Relaxed structures from a DFT study of interstitial O at the coincidence interface of Al3Sc(111) with two sheets of graphene

They can include metastable forms and reference structures, such as a clean host or a free molecule. Learned potentials proposed many of the starting structures, and made any amorphous part.

A periodic cell (Al81OSc27), relaxed in r2SCAN+rVV10:
109
Lattice="12.2402 0 0 0 12.2402 0 0 0 12.2402" pbc="T T T"
Al 4.108 2.025 2.035
Al 8.172 2.033 2.029
Al 12.123 2.075 1.984
Al 2.035 4.097 2.034
Al 6.121 4.066 2.031
Al 10.189 4.1 2.03
Al 0 6.133 2.022
Al 4.076 6.112 2.032
Al 8.156 6.114 2.028
Al 6.124 8.148 2.028
Al 2.043 8.163 2.029
Al 10.195 8.152 2.026
Al 0.005 10.204 2.01
Al 4.11 10.181 2.03
Al 8.16 10.186 2.026
Al 2.086 12.118 1.987
Al 6.142 12.232 2.023
Al 10.213 12.237 2.009
O 1.171 1.165 2.896
Al 6.144 2.037 4.069
Al 10.211 2.05 4.065
Sc 4.081 4.071 4.069
Sc 8.164 4.078 4.072
Sc 12.218 4.155 4.093
Al 2.048 6.134 4.07
Al 6.123 6.114 4.068
Al 10.191 6.131 4.075
Sc 8.158 8.149 4.068
Sc 0 8.163 4.07
Sc 4.087 8.155 4.073
Al 2.061 10.203 4.066
Al 6.141 10.182 4.076
Al 10.181 10.173 4.074
Sc 4.165 12.208 4.094
Sc 8.172 12.23 4.07
Sc 12.189 12.18 4.121
Al 2.086 2.073 4.185
Al 0.005 2.049 6.098
Al 4.111 2.031 6.122
Al 8.163 2.036 6.115
Al 2.041 4.099 6.121
Al 6.122 4.076 6.113
Al 10.192 4.082 6.118
Al 4.086 6.112 6.114
Al 8.158 6.115 6.114
Al 12.234 6.131 6.118
Al 6.125 8.15 6.113
Al 2.045 8.153 6.114
Al 10.193 8.151 6.117
Al 4.092 10.183 6.119
Al 8.16 10.184 6.116
Al 12.235 10.172 6.128
Al 2.06 12.237 6.097
Al 6.14 12.223 6.118
Al 10.182 12.225 6.128
Al 2.042 2.033 8.138
Al 10.196 2.036 8.148
Sc 12.238 4.079 8.145
Al 2.045 10.186 8.148
Al 10.193 10.184 8.149
Sc 0 12.229 8.137
Sc 4.089 12.229 8.147
Al 6.124 2.034 8.155
Sc 4.084 4.075 8.155
Sc 8.159 4.074 8.152
Al 2.043 6.113 8.154
Al 6.12 6.11 8.154
Al 10.195 6.116 8.152
Sc 0.002 8.149 8.151
Sc 4.084 8.149 8.152
Sc 8.153 8.144 8.157
Al 6.125 10.186 8.153
Sc 8.158 12.231 8.152
Al 0.001 2.037 10.165
Al 4.075 2.029 10.188
Al 8.157 2.034 10.187
Al 2.038 4.066 10.188
Al 6.117 4.066 10.193
Al 10.197 4.075 10.189
Al 0.002 6.113 10.188
Al 4.074 6.108 10.193
Al 8.157 6.11 10.19
Al 2.043 8.147 10.187
Al 6.118 8.147 10.191
Al 10.196 8.148 10.186
Al 4.086 10.188 10.188
Al 8.157 10.187 10.186
Al 12.236 10.182 10.17
Al 2.047 12.232 10.167
Al 6.122 12.231 10.189
Al 10.192 12.225 10.169
Sc 12.217 12.208 12.145
Al 2.035 2.025 12.199
Al 6.122 2.029 12.235
Al 10.188 2.032 12.201
Sc 0.001 4.071 12.23
Sc 4.075 4.065 12.235
Sc 8.155 4.074 12.227
Al 2.038 6.111 12.234
Al 6.117 6.108 12.236
Al 10.197 6.112 12.224
Sc 4.083 8.146 12.228
Sc 8.158 8.148 12.226
Sc -0.001 8.154 12.223
Al 2.04 10.18 12.201
Al 6.121 10.188 12.225
Al 10.192 10.182 12.218
Sc 4.079 12.232 12.229
Sc 8.164 12.229 12.222

A periodic cell (Al81OSc27), relaxed in r2SCAN+rVV10:
109
Lattice="12.2402 0 0 0 12.2402 0 0 0 12.2402" pbc="T T T"
Al 2.044 2.038 0.024
Al 2.052 6.115 0.006
Sc 4.104 8.133 0
Al 6.121 10.184 0.007
Al 10.196 10.193 0.023
Sc 0.009 12.227 0.043
Al 10.097 0.03 2.042
Al 2.243 0.117 2.041
Al 8.149 2.036 2.043
Al 4.138 2.066 2.043
Al 12.205 2.138 2.043
Al 2.047 4.09 2.042
Al 6.129 4.082 2.043
Al 10.2 4.086 2.042
Al 0.01 6.124 2.043
Al 4.085 6.11 2.042
Al 8.154 6.107 2.043
Al 10.168 8.098 2.042
Al 2.043 8.177 2.042
Al 6.127 8.151 2.042
Al 12.115 9.993 2.042
Al 4.061 10.195 2.042
Al 8.145 10.189 2.042
O 0.668 11.566 2.043
Al 6.111 12.224 2.042
Sc 0.009 12.227 4.042
Al 2.044 2.039 4.06
Al 6.128 2.039 4.091
Al 10.205 2.032 4.091
Sc 0.004 4.098 4.094
Sc 4.087 4.077 4.087
Sc 8.165 4.072 4.086
Al 2.052 6.115 4.079
Al 6.13 6.106 4.087
Al 10.197 6.109 4.091
Sc 0.001 8.131 4.109
Sc 4.102 8.133 4.085
Sc 8.158 8.148 4.088
Al 6.12 10.184 4.078
Al 10.196 10.192 4.061
Sc 4.104 12.234 4.11
Sc 8.139 12.232 4.097
Al 2.1 10.134 4.179
Al 0.008 2.029 6.115
Al 4.078 2.035 6.125
Al 8.166 2.032 6.126
Al 2.046 4.07 6.126
Al 6.128 4.071 6.127
Al 10.204 4.071 6.126
Al 0.005 6.112 6.134
Al 4.091 6.106 6.128
Al 8.166 6.108 6.128
Al 2.058 8.137 6.137
Al 6.129 8.144 6.128
Al 10.2 8.156 6.125
Al 0.001 10.196 6.118
Al 4.099 10.177 6.137
Al 8.165 10.189 6.126
Al 2.04 12.235 6.118
Al 6.125 12.231 6.133
Al 10.208 12.229 6.116
Al 2.043 2.031 8.163
Al 6.127 2.031 8.162
Al 10.21 2.026 8.163
Sc 0.006 4.069 8.162
Sc 4.086 4.069 8.162
Sc 8.168 4.067 8.162
Al 2.049 6.106 8.162
Al 6.131 6.106 8.161
Al 10.205 6.11 8.162
Sc 4.095 8.142 8.162
Sc 8.167 8.15 8.163
Sc 0.004 8.153 8.163
Al 2.048 10.188 8.162
Al 6.13 10.188 8.163
Al 10.205 10.192 8.162
Sc 0.009 12.226 8.161
Sc 4.083 12.232 8.163
Sc 8.167 12.231 8.161
Al 0.008 2.028 10.208
Al 4.077 2.035 10.199
Al 8.166 2.031 10.198
Al 2.046 4.07 10.199
Al 6.128 4.07 10.198
Al 10.205 4.071 10.198
Al 0.004 6.111 10.191
Al 4.092 6.107 10.196
Al 8.166 6.108 10.197
Al 2.059 8.138 10.188
Al 6.129 8.145 10.197
Al 10.201 8.158 10.199
Al 0.001 10.197 10.207
Al 4.099 10.177 10.188
Al 8.166 10.19 10.199
Al 2.04 12.234 10.206
Al 6.126 12.232 10.192
Al 10.208 12.23 10.209
Al 2.101 10.137 12.146
Al 6.128 2.038 12.234
Al 10.204 2.032 12.233
Sc 0.004 4.099 12.23
Sc 4.088 4.077 12.238
Sc 8.165 4.072 12.239
Al 6.129 6.106 12.239
Al 10.197 6.109 12.233
Sc 0.001 8.132 12.215
Sc 8.158 8.149 12.237
Sc 4.105 12.235 12.214
Sc 8.138 12.233 12.229

A periodic cell (Al54C64OSc18), relaxed in r2SCAN+rVV10 with the first 44 atoms held:
137
Lattice="8.6554 4.9972 0 -8.6554 4.9972 0 0 0 22.6063" pbc="T T T"
C -0.731 1.244 16.466
C 2.155 1.244 16.472
C -2.894 2.493 16.453
C -0.009 2.493 16.47
C 1.433 2.492 16.475
C 4.319 2.493 16.47
C -5.058 3.741 16.466
C -2.172 3.741 16.467
C -0.73 3.742 16.472
C 2.155 3.742 16.477
C 3.598 3.743 16.466
C 6.482 3.743 16.467
C -7.221 4.992 16.475
C -4.337 4.991 16.477
C -2.893 4.991 16.479
C -0.01 4.992 16.477
C 1.433 4.992 16.479
C 4.319 4.992 16.453
C 5.761 4.992 16.453
C 8.646 4.992 16.477
C -5.058 6.242 16.475
C -2.172 6.242 16.477
C -0.73 6.241 16.475
C 2.155 6.242 16.467
C 3.598 6.241 16.453
C 6.482 6.241 16.453
C -2.894 7.49 16.472
C -0.008 7.489 16.477
C 1.434 7.49 16.472
C 4.319 7.49 16.453
C -0.73 8.739 16.479
C 2.155 8.739 16.47
Al -2.2 2.061 20.087
Al 0.738 2.064 20.078
Al -6.503 4.604 20.078
Al -0.728 4.604 20.079
Al 5.04 4.607 20.087
Al -5.081 7.057 20.078
Al -2.149 7.057 20.079
Al 0.686 7.061 20.079
Al 3.625 7.058 20.087
Sc -3.615 4.575 20.22
Sc 2.155 4.575 20.22
Sc 7.925 4.575 20.22
Al -0.735 1.251 2.303
Sc 2.15 1.253 2.299
Al -5.062 3.754 2.3
Al -2.181 3.752 2.302
Al 0.708 3.754 2.301
Al 3.588 3.755 2.302
Al 6.478 3.753 2.303
Al -3.622 6.249 2.303
Al 2.147 6.25 2.305
Sc -0.737 6.25 2.302
Sc 5.034 6.25 2.299
Al 0.702 8.749 2.305
Al -2.18 2.087 4.657
Al 0.704 2.088 4.658
Al 3.586 2.091 4.657
Al -6.509 4.587 4.654
Sc -3.624 4.588 4.667
Al -0.742 4.589 4.668
Sc 2.14 4.591 4.672
Al 5.029 4.588 4.658
Sc 7.914 4.581 4.673
Al -2.18 7.083 4.667
Al 0.698 7.084 4.667
Al 3.59 7.087 4.655
Al 0.689 0.406 7.026
Sc -0.744 2.895 6.991
Sc 5.001 2.938 6.989
Al -3.611 2.957 7.045
Al 2.127 2.953 7.048
Al -5.037 5.424 7.046
Al 3.563 5.424 7.027
Al 6.483 5.399 7.05
Sc 2.167 7.937 6.989
Al -2.202 5.413 7.074
Al 0.719 5.416 7.096
Al -0.739 7.946 7.094
Sc 2.137 1.246 9.327
Sc 5.008 6.27 9.33
Al 0.693 3.709 9.45
Al -4.99 3.81 9.426
Sc -0.723 6.276 9.443
Al -0.757 1.198 9.515
Al -2.207 3.759 9.516
Al 3.517 3.789 9.513
Al 6.415 3.782 9.453
Al -3.642 6.247 9.518
Al 2.191 6.218 9.551
Al 0.684 8.827 9.555
O 0.861 7.188 10.319
C 0.095 0.056 13.146
C -2.067 1.306 13.129
C 0.816 1.306 13.132
C 2.26 1.306 13.123
C -4.233 2.556 13.123
C -1.346 2.556 13.134
C 0.096 2.556 13.138
C 2.982 2.556 13.13
C 4.424 2.555 13.136
C -6.397 3.804 13.139
C -3.51 3.805 13.13
C -2.068 3.805 13.136
C 0.818 3.804 13.148
C 2.259 3.804 13.146
C 5.145 3.804 13.137
C 6.588 3.805 13.148
C -5.674 5.053 13.126
C -4.231 5.054 13.132
C -1.346 5.054 13.147
C 2.98 5.053 13.145
C 4.423 5.053 13.13
C 7.309 5.054 13.144
C -3.51 6.303 13.136
C -2.067 6.304 13.148
C 5.145 6.303 13.119
C 2.98 7.552 13.137
C 0.097 5.055 13.16
C 0.817 6.303 13.174
C 2.258 6.303 13.155
C -1.345 7.553 13.16
C 0.096 7.552 13.175
C 0.816 8.801 13.156
Al 0.732 0.429 22.515
Al -3.619 2.885 22.516
Al 2.151 2.886 22.516
Al -5.083 5.426 22.515
Al -2.155 5.426 22.517
Al 0.688 5.427 22.515
Al 3.614 5.428 22.517
Al 6.458 5.426 22.516
Al -0.734 7.882 22.515
Sc -0.732 2.915 22.576
Sc 5.037 2.915 22.577
Sc 2.151 7.912 22.58

A periodic cell (Al54C64OSc18), relaxed in r2SCAN+rVV10 with the first 44 atoms held:
137
Lattice="8.6554 4.9972 0 -8.6554 4.9972 0 0 0 22.6063" pbc="T T T"
C -0.731 1.244 16.466
C 2.155 1.244 16.472
C -2.894 2.493 16.453
C -0.009 2.493 16.47
C 1.433 2.492 16.475
C 4.319 2.493 16.47
C -5.058 3.741 16.466
C -2.172 3.741 16.467
C -0.73 3.742 16.472
C 2.155 3.742 16.477
C 3.598 3.743 16.466
C 6.482 3.743 16.467
C -7.221 4.992 16.475
C -4.337 4.991 16.477
C -2.893 4.991 16.479
C -0.01 4.992 16.477
C 1.433 4.992 16.479
C 4.319 4.992 16.453
C 5.761 4.992 16.453
C 8.646 4.992 16.477
C -5.058 6.242 16.475
C -2.172 6.242 16.477
C -0.73 6.241 16.475
C 2.155 6.242 16.467
C 3.598 6.241 16.453
C 6.482 6.241 16.453
C -2.894 7.49 16.472
C -0.008 7.489 16.477
C 1.434 7.49 16.472
C 4.319 7.49 16.453
C -0.73 8.739 16.479
C 2.155 8.739 16.47
Al -2.2 2.061 20.087
Al 0.738 2.064 20.078
Al -6.503 4.604 20.078
Al -0.728 4.604 20.079
Al 5.04 4.607 20.087
Al -5.081 7.057 20.078
Al -2.149 7.057 20.079
Al 0.686 7.061 20.079
Al 3.625 7.058 20.087
Sc -3.615 4.575 20.22
Sc 2.155 4.575 20.22
Sc 7.925 4.575 20.22
Al -0.735 1.252 2.302
Sc 2.15 1.253 2.301
Al -5.061 3.753 2.301
Al -2.18 3.755 2.301
Al 0.71 3.753 2.301
Al 3.59 3.752 2.305
Al 6.481 3.754 2.299
Al -3.621 6.249 2.304
Al 2.152 6.248 2.302
Sc 5.037 6.25 2.298
Sc -0.735 6.25 2.298
Al 0.705 8.75 2.301
Al -2.181 2.091 4.656
Al 0.708 2.086 4.666
Al 3.586 2.087 4.666
Al -6.51 4.589 4.666
Sc -3.628 4.591 4.671
Al -0.738 4.588 4.657
Sc 2.147 4.581 4.671
Al 5.035 4.587 4.653
Sc 7.919 4.588 4.666
Al -2.178 7.087 4.654
Al 0.707 7.084 4.656
Al 3.592 7.085 4.657
Sc -0.766 2.938 6.989
Sc 5.056 2.94 6.989
Al -3.639 2.954 7.047
Al -2.205 5.423 7.027
Al 0.717 5.398 7.049
Al 3.578 5.402 7.025
Al 6.507 5.423 7.045
Sc 2.145 7.891 6.989
Al -0.722 7.954 7.044
Al 0.687 0.416 7.071
Al 2.149 2.947 7.092
Al -5.048 5.416 7.093
Sc 5.026 6.243 9.325
Sc -0.758 6.268 9.328
Sc 2.167 1.277 9.44
Al -5.071 3.709 9.443
Al 6.556 3.81 9.431
Al -0.754 1.249 9.508
Al -2.246 3.785 9.524
Al 0.651 3.781 9.452
Al 3.569 3.828 9.546
Al 2.134 6.197 9.518
Al 0.682 8.756 9.511
Al -3.574 6.212 9.554
O 3.751 2.191 10.31
C 0.122 0.158 13.141
C -2.04 1.407 13.127
C 0.844 1.407 13.139
C 2.287 1.409 13.144
C -4.206 2.658 13.123
C -1.319 2.656 13.132
C 0.122 2.657 13.14
C -6.369 3.906 13.138
C -3.484 3.906 13.13
C -2.042 3.906 13.133
C 0.844 3.906 13.145
C 5.172 3.904 13.145
C 6.614 3.906 13.143
C -5.647 5.155 13.135
C -4.205 5.156 13.136
C -1.32 5.155 13.141
C 0.123 5.155 13.146
C 3.008 5.155 13.143
C 4.45 5.155 13.132
C 7.336 5.154 13.137
C -3.484 6.405 13.147
C -2.041 6.405 13.145
C 0.844 6.404 13.148
C 2.287 6.404 13.141
C 5.172 6.404 13.118
C -1.319 7.654 13.149
C 3.008 7.654 13.134
C 0.844 8.902 13.145
C 3.008 2.657 13.159
C 4.45 2.657 13.161
C 2.287 3.905 13.151
C 0.123 7.654 13.15
Al 0.731 0.429 22.516
Al -3.618 2.886 22.516
Al 2.153 2.885 22.515
Al -5.082 5.426 22.515
Al -2.154 5.428 22.516
Al 0.688 5.426 22.515
Al 3.618 5.426 22.516
Al 6.46 5.426 22.516
Al -0.733 7.882 22.515
Sc -0.732 2.915 22.576
Sc 5.038 2.914 22.58
Sc 2.153 7.912 22.576

A periodic cell (Al54C64OSc18), relaxed in r2SCAN+rVV10 with the first 44 atoms held:
137
Lattice="8.6554 4.9972 0 -8.6554 4.9972 0 0 0 22.6063" pbc="T T T"
C -0.731 1.244 16.466
C 2.155 1.244 16.472
C -2.894 2.493 16.453
C -0.009 2.493 16.47
C 1.433 2.492 16.475
C 4.319 2.493 16.47
C -5.058 3.741 16.466
C -2.172 3.741 16.467
C -0.73 3.742 16.472
C 2.155 3.742 16.477
C 3.598 3.743 16.466
C 6.482 3.743 16.467
C -7.221 4.992 16.475
C -4.337 4.991 16.477
C -2.893 4.991 16.479
C -0.01 4.992 16.477
C 1.433 4.992 16.479
C 4.319 4.992 16.453
C 5.761 4.992 16.453
C 8.646 4.992 16.477
C -5.058 6.242 16.475
C -2.172 6.242 16.477
C -0.73 6.241 16.475
C 2.155 6.242 16.467
C 3.598 6.241 16.453
C 6.482 6.241 16.453
C -2.894 7.49 16.472
C -0.008 7.489 16.477
C 1.434 7.49 16.472
C 4.319 7.49 16.453
C -0.73 8.739 16.479
C 2.155 8.739 16.47
Al -2.2 2.061 20.087
Al 0.738 2.064 20.078
Al -6.503 4.604 20.078
Al -0.728 4.604 20.079
Al 5.04 4.607 20.087
Al -5.081 7.057 20.078
Al -2.149 7.057 20.079
Al 0.686 7.061 20.079
Al 3.625 7.058 20.087
Sc -3.615 4.575 20.22
Sc 2.155 4.575 20.22
Sc 7.925 4.575 20.22
Al -0.737 1.255 2.304
Sc 2.149 1.255 2.298
Al -5.062 3.755 2.302
Al -2.181 3.754 2.305
Al 0.709 3.756 2.299
Al 3.589 3.754 2.302
Al 6.479 3.755 2.301
Al -3.619 6.25 2.302
Sc -0.735 6.252 2.298
Al 2.149 6.252 2.303
Sc 5.034 6.253 2.301
Al 0.704 8.755 2.301
Al -2.186 2.09 4.667
Al 0.705 2.093 4.654
Al 3.591 2.089 4.656
Al -6.51 4.591 4.657
Sc -3.625 4.584 4.672
Al -0.737 4.59 4.654
Sc 2.147 4.591 4.666
Al 5.029 4.591 4.667
Sc 7.911 4.594 4.671
Al -2.181 7.088 4.658
Al 0.702 7.091 4.656
Al 3.591 7.086 4.667
Al 0.679 0.431 7.025
Sc -0.717 2.944 6.99
Al 2.161 2.96 7.044
Al -5.056 5.402 7.049
Al -2.196 5.406 7.027
Al 0.735 5.428 7.046
Sc -3.627 7.895 6.99
Sc 2.116 7.939 6.988
Al -0.757 7.955 7.047
Al -3.623 2.952 7.091
Al 3.57 5.417 7.072
Al 6.489 5.42 7.094
Sc 2.124 1.277 9.328
Sc -0.748 6.248 9.326
Al -5.124 3.787 9.446
Al 0.782 3.815 9.432
Sc 5.047 6.282 9.441
Al -2.19 8.713 9.449
Al -0.696 1.222 9.543
Al 3.564 3.762 9.508
Al -3.642 6.203 9.525
Al 2.129 6.252 9.514
Al 0.636 8.79 9.519
Al -2.204 3.837 9.556
O -2.024 2.197 10.311
C 0.06 0.061 13.146
C 0.781 1.311 13.136
C 2.225 1.311 13.123
C -4.267 2.56 13.134
C 0.059 2.561 13.15
C 2.946 2.561 13.13
C 4.389 2.56 13.136
C -6.431 3.809 13.135
C -3.545 3.809 13.138
C 0.782 3.81 13.145
C 2.224 3.81 13.139
C 5.11 3.809 13.142
C 6.552 3.809 13.148
C -5.709 5.058 13.126
C -4.266 5.058 13.134
C -1.381 5.058 13.149
C 2.945 5.059 13.14
C 4.388 5.058 13.138
C -3.546 6.308 13.137
C -2.103 6.308 13.147
C 0.782 6.308 13.15
C 2.224 6.308 13.143
C 5.111 6.308 13.141
C -1.382 7.557 13.149
C 0.061 7.557 13.15
C 2.945 7.557 13.137
C 0.782 8.807 13.143
C -2.102 1.311 13.16
C -1.381 2.56 13.164
C -2.102 3.808 13.151
C 0.061 5.059 13.151
C 7.273 5.059 13.152
Al 0.73 0.432 22.515
Al -3.618 2.887 22.516
Al 2.151 2.886 22.515
Al -5.083 5.427 22.515
Al -2.153 5.427 22.515
Al 0.688 5.428 22.515
Al 3.615 5.428 22.517
Al 6.459 5.427 22.515
Al -0.734 7.884 22.516
Sc -0.733 2.916 22.58
Sc 5.038 2.915 22.576
Sc 2.152 7.914 22.576

A periodic cell (Al54C64OSc18), relaxed in r2SCAN+rVV10 with the first 44 atoms held:
137
Lattice="8.6554 4.9972 0 -8.6554 4.9972 0 0 0 22.6063" pbc="T T T"
C -0.731 1.244 16.466
C 2.155 1.244 16.472
C -2.894 2.493 16.453
C -0.009 2.493 16.47
C 1.433 2.492 16.475
C 4.319 2.493 16.47
C -5.058 3.741 16.466
C -2.172 3.741 16.467
C -0.73 3.742 16.472
C 2.155 3.742 16.477
C 3.598 3.743 16.466
C 6.482 3.743 16.467
C -7.221 4.992 16.475
C -4.337 4.991 16.477
C -2.893 4.991 16.479
C -0.01 4.992 16.477
C 1.433 4.992 16.479
C 4.319 4.992 16.453
C 5.761 4.992 16.453
C 8.646 4.992 16.477
C -5.058 6.242 16.475
C -2.172 6.242 16.477
C -0.73 6.241 16.475
C 2.155 6.242 16.467
C 3.598 6.241 16.453
C 6.482 6.241 16.453
C -2.894 7.49 16.472
C -0.008 7.489 16.477
C 1.434 7.49 16.472
C 4.319 7.49 16.453
C -0.73 8.739 16.479
C 2.155 8.739 16.47
Al -2.2 2.061 20.087
Al 0.738 2.064 20.078
Al -6.503 4.604 20.078
Al -0.728 4.604 20.079
Al 5.04 4.607 20.087
Al -5.081 7.057 20.078
Al -2.149 7.057 20.079
Al 0.686 7.061 20.079
Al 3.625 7.058 20.087
Sc -3.615 4.575 20.22
Sc 2.155 4.575 20.22
Sc 7.925 4.575 20.22
Al -0.734 1.258 2.304
Sc 2.149 1.253 2.303
Al -5.066 3.752 2.305
Al -2.182 3.755 2.3
Al 0.708 3.756 2.302
Al 3.593 3.753 2.302
Al 6.479 3.757 2.302
Al -3.623 6.249 2.301
Sc -0.737 6.252 2.297
Al 2.149 6.251 2.302
Sc 5.036 6.254 2.303
Al 0.703 8.754 2.3
Al -2.176 2.098 4.673
Al 0.71 2.097 4.668
Al 3.596 2.086 4.662
Al -6.51 4.584 4.673
Sc -3.63 4.585 4.659
Al -0.739 4.591 4.657
Sc 2.157 4.586 4.655
Al 5.041 4.59 4.664
Sc 7.92 4.6 4.661
Al -2.176 7.088 4.661
Al 0.705 7.091 4.656
Al 3.587 7.085 4.669
Sc 5.047 2.922 6.999
Sc -0.732 2.96 7.035
Al -2.218 5.413 7.038
Al 0.7 5.429 6.957
Sc 2.121 7.906 7.035
Al -0.744 7.966 7.037
Al 0.687 0.442 7.053
Al -3.641 2.94 7.052
Al 2.166 2.963 7.052
Al -5.041 5.4 7.056
Al 3.572 5.395 7.055
Al 6.51 5.42 7.055
Sc 2.18 1.268 9.345
Sc 5.051 6.238 9.346
Al -2.285 3.768 9.421
Sc -0.68 6.234 9.36
Al 0.651 8.853 9.423
Al -0.718 1.262 9.53
Al 0.801 3.662 9.545
Al 3.673 3.72 9.511
Al -5.049 3.754 9.529
Al 6.52 3.774 9.527
Al -3.608 6.225 9.527
Al 2.29 6.237 9.548
O 0.89 5.327 10.259
C 0.05 0.033 13.141
C -2.113 1.282 13.13
C 0.77 1.282 13.133
C 2.214 1.283 13.126
C -4.278 2.533 13.131
C -1.393 2.532 13.139
C 0.05 2.533 13.142
C 2.935 2.533 13.131
C 4.378 2.532 13.136
C -6.442 3.781 13.142
C -3.556 3.781 13.138
C -2.114 3.781 13.143
C 2.213 3.782 13.142
C 5.099 3.781 13.135
C 6.542 3.781 13.14
C -5.72 5.03 13.132
C -4.277 5.031 13.139
C 2.934 5.03 13.141
C 4.377 5.03 13.128
C 7.263 5.03 13.139
C -3.556 6.28 13.14
C -2.113 6.28 13.149
C 5.099 6.28 13.121
C -1.392 7.529 13.149
C 2.934 7.529 13.141
C 0.772 8.778 13.146
C 0.771 3.782 13.152
C -1.392 5.03 13.154
C 0.05 5.031 13.166
C 0.771 6.279 13.165
C 2.213 6.28 13.151
C 0.05 7.528 13.156
Al 0.732 0.432 22.515
Al -3.618 2.887 22.517
Al 2.152 2.885 22.516
Al -5.082 5.427 22.515
Al -2.153 5.428 22.514
Al 0.69 5.427 22.515
Al 3.618 5.43 22.515
Al 6.46 5.428 22.517
Al -0.734 7.884 22.515
Sc -0.733 2.917 22.58
Sc 5.038 2.916 22.577
Sc 2.152 7.913 22.58

A periodic cell (Al54C64OSc18), relaxed in r2SCAN+rVV10 with the first 44 atoms held:
137
Lattice="8.6554 4.9972 0 -8.6554 4.9972 0 0 0 22.6063" pbc="T T T"
C -0.731 1.244 16.466
C 2.155 1.244 16.472
C -2.894 2.493 16.453
C -0.009 2.493 16.47
C 1.433 2.492 16.475
C 4.319 2.493 16.47
C -5.058 3.741 16.466
C -2.172 3.741 16.467
C -0.73 3.742 16.472
C 2.155 3.742 16.477
C 3.598 3.743 16.466
C 6.482 3.743 16.467
C -7.221 4.992 16.475
C -4.337 4.991 16.477
C -2.893 4.991 16.479
C -0.01 4.992 16.477
C 1.433 4.992 16.479
C 4.319 4.992 16.453
C 5.761 4.992 16.453
C 8.646 4.992 16.477
C -5.058 6.242 16.475
C -2.172 6.242 16.477
C -0.73 6.241 16.475
C 2.155 6.242 16.467
C 3.598 6.241 16.453
C 6.482 6.241 16.453
C -2.894 7.49 16.472
C -0.008 7.489 16.477
C 1.434 7.49 16.472
C 4.319 7.49 16.453
C -0.73 8.739 16.479
C 2.155 8.739 16.47
Al -2.2 2.061 20.087
Al 0.738 2.064 20.078
Al -6.503 4.604 20.078
Al -0.728 4.604 20.079
Al 5.04 4.607 20.087
Al -5.081 7.057 20.078
Al -2.149 7.057 20.079
Al 0.686 7.061 20.079
Al 3.625 7.058 20.087
Sc -3.615 4.575 20.22
Sc 2.155 4.575 20.22
Sc 7.925 4.575 20.22
Al -0.734 1.251 2.3
Sc 2.149 1.254 2.302
Al -5.059 3.753 2.301
Al -2.181 3.753 2.3
Al 0.705 3.753 2.305
Al 3.587 3.754 2.301
Al 6.482 3.753 2.302
Al 2.151 6.249 2.3
Sc 5.036 6.249 2.296
Al -3.62 6.254 2.302
Sc -0.732 6.251 2.303
Al 0.709 8.751 2.303
Al -2.178 2.089 4.655
Al 0.701 2.09 4.675
Al 3.587 2.098 4.663
Al -6.501 4.587 4.668
Sc -3.622 4.601 4.654
Al -0.742 4.588 4.669
Sc 2.139 4.586 4.659
Al 5.034 4.592 4.663
Sc 7.928 4.585 4.659
Al -2.173 7.094 4.665
Al 0.712 7.088 4.672
Al 3.592 7.086 4.655
Al -3.624 2.925 6.953
Sc -0.77 2.917 7.037
Sc 5.031 2.941 7
Al 3.561 5.4 7.034
Al 6.501 5.4 7.033
Sc 2.176 7.914 7.034
Al 0.704 0.409 7.052
Al 2.136 2.967 7.053
Al -5.032 5.426 7.054
Al -2.217 5.423 7.057
Al 0.703 5.406 7.053
Al -0.729 7.963 7.054
Sc 2.158 1.3 9.345
Sc -0.756 6.296 9.346
Al -0.693 1.178 9.416
Al 2.097 6.177 9.421
Sc 5.03 6.332 9.354
Al 0.703 3.786 9.544
Al 3.554 3.8 9.517
Al 6.503 3.8 9.524
Al -5.116 3.9 9.539
Al -2.136 3.9 9.547
Al -3.627 6.362 9.524
Al 0.702 8.783 9.538
O -3.628 3.146 10.253
C 0.096 0.139 13.136
C -2.068 1.389 13.129
C 0.817 1.388 13.124
C 2.26 1.389 13.123
C -1.347 2.638 13.13
C 0.096 2.638 13.129
C 2.982 2.639 13.13
C 4.425 2.638 13.139
C -6.395 3.887 13.143
C -2.069 3.888 13.145
C 0.818 3.887 13.136
C 2.26 3.888 13.137
C 5.146 3.887 13.138
C 6.588 3.887 13.142
C -5.673 5.136 13.136
C -4.231 5.136 13.15
C -1.346 5.137 13.149
C 0.096 5.137 13.147
C 2.981 5.136 13.14
C 4.423 5.136 13.136
C 7.31 5.136 13.135
C -3.51 6.386 13.146
C 0.818 6.385 13.149
C 2.26 6.385 13.144
C 5.144 6.386 13.136
C 2.982 7.635 13.146
C 0.818 8.884 13.143
C -4.232 2.639 13.153
C -3.511 3.887 13.157
C -2.067 6.386 13.153
C -1.346 7.635 13.151
C 0.096 7.635 13.151
Al 0.733 0.431 22.516
Al -3.618 2.889 22.518
Al 2.151 2.887 22.516
Al -5.083 5.428 22.514
Al -2.151 5.429 22.514
Al 0.688 5.427 22.516
Al 3.617 5.427 22.515
Al 6.46 5.426 22.516
Al -0.732 7.885 22.517
Sc -0.733 2.915 22.579
Sc 5.038 2.916 22.577
Sc 2.153 7.913 22.578
